Relaxed surfaces of AgHg2InTe4 (I-42m)

Miller indices refer to the conventional cell with roughly a = 6.6 Å, c = 13.2 Å. A slab's termination, or an adsorbate's site, needn't be the most stable one. Unless it was free, the lattice is the bulk crystal's, which may come from another functional.

A (110) slab (3 Ag, 6 Hg, 3 In and 12 Te atoms), relaxed in r2SCAN+rVV10 with the first 8 atoms held:
24
Lattice="7.8219 0 0 -2.5383 7.3986 0 0 0 25.7802" pbc="T T F"
In 0 0 11.746
Te 0.059 2.77 11.746
Ag 2.642 3.699 11.746
Te 2.682 6.444 11.746
Hg 3.911 0 14.019
Te 3.913 2.792 14.003
Hg -1.269 3.699 14.019
Te -1.267 6.491 14.034
Te -0.054 2.831 6.837
Te 2.588 6.531 6.837
Ag 7.439 0.274 7.733
In 2.289 3.951 7.699
Hg -1.136 3.611 9.294
Hg 1.499 7.302 9.294
Te 3.971 2.75 9.508
Te -1.222 6.459 9.467
Te 0.053 2.617 16.281
Te 2.825 6.499 16.281
In 2.641 3.7 16.358
Ag -2.241 7.187 16.58
Hg 3.464 0.11 18.009
Hg 6.304 4.087 18.009
Te 3.852 2.835 18.706
Te -1.356 6.555 19.11

A (110) slab (3 Ag, 6 Hg, 3 In and 12 Te atoms), relaxed in r2SCAN+rVV10:
24
Lattice="7.8219 0 0 -2.5383 7.3986 0 0 0 28.0689" pbc="T T F"
Te -1.293 6.948 6.849
Hg 0.994 6.694 8.07
Te -0.301 3.074 9.021
In 0.184 0.354 9.282
Te 3.077 6.133 9.601
Ag 2.11 3.443 10.11
Hg -1.064 3.899 11.552
Te 4.091 2.668 11.747
Te -1.242 6.73 11.689
Hg 1.528 7.225 11.761
Ag 0.081 0.208 14.034
Te -0.018 2.961 14.034
In 2.734 3.52 14.034
Te 2.896 6.332 14.034
Te 4.091 2.668 16.322
Hg 1.528 7.225 16.308
Te -1.242 6.73 16.38
Hg -1.064 3.899 16.517
Ag 2.11 3.443 17.959
Te 3.077 6.133 18.468
In 0.184 0.354 18.787
Te -0.301 3.074 19.048
Hg 0.994 6.694 19.999
Te -1.293 6.948 21.22

A (110) slab (5 Ag, 10 Hg, 5 In and 20 Te atoms), relaxed in r2SCAN+rVV10 with the first 16 atoms held:
40
Lattice="7.8219 0 0 -2.5383 7.3986 0 0 0 34.8718" pbc="T T F"
Hg 3.911 0 14.019
Te 3.913 2.792 14.003
Hg -1.269 3.699 14.019
Te -1.267 6.491 14.034
Ag 0 0 16.292
Te 0.041 2.744 16.292
In 2.642 3.699 16.292
Te 2.701 6.47 16.292
Te -1.267 6.491 18.549
Hg 3.911 0 18.564
Te 3.913 2.792 18.58
Hg -1.269 3.699 18.564
In 0 0 20.837
Te 0.059 2.77 20.837
Ag 2.642 3.699 20.837
Te 2.682 6.444 20.837
Te -0.063 2.836 6.763
Te 2.58 6.538 6.763
In 2.27 3.965 7.646
Ag 7.425 0.283 7.673
Hg -1.171 3.616 9.205
Hg 1.483 7.332 9.205
Te -1.229 6.464 9.393
Te 3.941 2.771 9.475
Te 0.026 2.782 11.659
Ag 2.624 3.712 11.734
Te 2.66 6.471 11.659
In -2.515 7.382 11.695
Hg 3.913 0.018 23.137
Hg 6.536 3.692 23.137
Te 3.855 2.833 23.16
Te -1.302 6.516 23.236
Te 0.012 2.64 25.429
Te 2.79 6.53 25.429
In 2.593 3.734 25.519
Ag -2.287 7.219 25.778
Hg 3.427 0.139 27.158
Hg 6.264 4.112 27.158
Te 3.809 2.866 27.861
Te -1.377 6.569 28.287
